Relaxed point defects in TlBa2LiTe3 (Cmce)

Each is one defect in a periodic cell, named by the atoms that it adds and removes. Nearby atoms may have rearranged, and its site needn't be the most stable one. Unless it was free, the lattice is the bulk crystal's, which may come from another functional.

One interstitial H atom (Ba16HLi8Te24Tl8, charge +1), loosely relaxed in HSE06:
57
Lattice="-10.4234 3.526 0 0 0 13.9912 0 14.1041 0" pbc="T T T"
Li -1.487 10.512 0.004
Li -8.921 14.037 0.011
Te -10.417 8.638 1.537
Te -3.435 9.053 1.64
Te -3.441 2.014 1.655
Te -6.973 5.534 1.653
Te -6.962 12.586 1.651
Te -10.42 15.635 1.656
Ba -3.457 5.573 1.802
Ba -6.938 9.107 1.81
Ba -3.454 12.614 1.824
Ba -6.965 16.139 1.819
Tl -10.418 4.937 1.863
Tl -10.407 11.999 1.957
Tl -10.396 8.81 4.782
Tl -10.421 15.441 5.021
Ba -3.553 2.055 5.149
Ba -3.455 9.11 5.131
Ba -6.933 12.622 5.138
Ba -6.861 5.603 5.152
Te -3.406 5.551 5.299
Te -6.958 9.084 5.31
Te -10.405 12.191 5.344
Te -3.409 12.624 5.324
Te -7.018 16.147 5.324
Te -10.417 5.251 5.499
H 0.001 2.982 6.654
Li -8.891 3.469 7.034
Li -1.47 7.062 7.043
Li -8.917 10.58 7.04
Li -1.516 14.047 7.036
Te -10.409 8.81 8.508
Te -3.425 1.43 8.648
Te -6.978 4.95 8.646
Te -3.432 8.482 8.637
Te -6.969 12.01 8.646
Te -10.413 15.962 8.639
Ba -3.445 4.918 8.812
Ba -6.949 8.442 8.815
Ba -3.462 11.967 8.836
Ba -6.941 15.499 8.847
Tl -10.412 12.603 9.02
Tl -10.415 5.39 9.275
Tl -10.407 9.101 11.888
Tl -10.419 16.049 11.993
Ba -6.931 4.914 12.149
Ba -3.449 8.444 12.135
Ba -6.946 11.966 12.15
Ba -3.471 1.377 12.159
Te -3.434 4.947 12.301
Te -6.962 8.472 12.303
Te -3.437 11.997 12.321
Te -10.407 12.441 12.339
Te -6.97 15.526 12.33
Te -10.408 5.316 12.502
Li -1.51 3.546 13.911
Li -8.889 7.077 13.916

One interstitial H atom (Ba16HLi8Te24Tl8, charge -1), relaxed in HSE06:
57
Lattice="-10.4234 3.526 0 0 0 13.9912 0 14.1041 0" pbc="T T T"
Li -1.441 3.514 0.038
Li -8.867 7.097 0.067
Te -3.35 8.942 1.519
Te -7.079 12.727 1.51
Te -3.455 1.968 1.684
Te -6.945 5.592 1.664
Te -10.39 8.667 1.666
Te -0.066 12.184 1.653
Ba -3.451 5.534 1.843
Ba -6.989 16.186 1.833
Tl -0.014 1.416 2.018
Ba -6.814 9.26 1.955
Tl -10.419 12.014 1.964
Ba -3.636 12.449 1.977
H -5.208 10.862 3.501
Tl -0.026 4.986 5.014
Ba -3.614 9.257 5.015
Ba -6.801 12.45 5.011
Tl -10.386 15.524 5.016
Ba -3.433 2.088 5.17
Ba -6.957 5.533 5.151
Te -3.492 5.61 5.329
Te -0.002 8.68 5.293
Te -6.933 16.064 5.321
Te -10.398 5.147 5.384
Te -7.118 8.939 5.446
Te -3.318 12.718 5.468
Li -1.542 7.119 6.916
Li -8.927 3.484 6.977
Li -8.966 10.617 6.983
Li -1.451 14.143 7.052
Te -0.047 5.507 8.644
Te -3.492 8.564 8.592
Te -6.952 12.042 8.6
Te -3.426 1.516 8.708
Te -6.972 4.985 8.663
Te -10.394 16.047 8.677
Ba -3.467 5.001 8.829
Ba -6.937 15.521 8.804
Ba -7.007 8.49 8.87
Tl -0.015 9.145 8.932
Ba -3.437 12.032 8.868
Tl -10.412 5.637 9
Tl -10.416 9.16 12.021
Tl -0.009 12.698 12.005
Ba -3.456 8.481 12.09
Ba -6.987 12.041 12.109
Ba -3.451 1.422 12.211
Ba -6.94 4.991 12.16
Te -3.433 4.984 12.333
Te -0.011 9.029 12.278
Te -6.978 15.624 12.3
Te -10.384 5.492 12.369
Te -6.951 8.56 12.379
Te -3.486 12.046 12.363
Li -1.51 10.593 13.961
Li -8.987 14.151 13.954
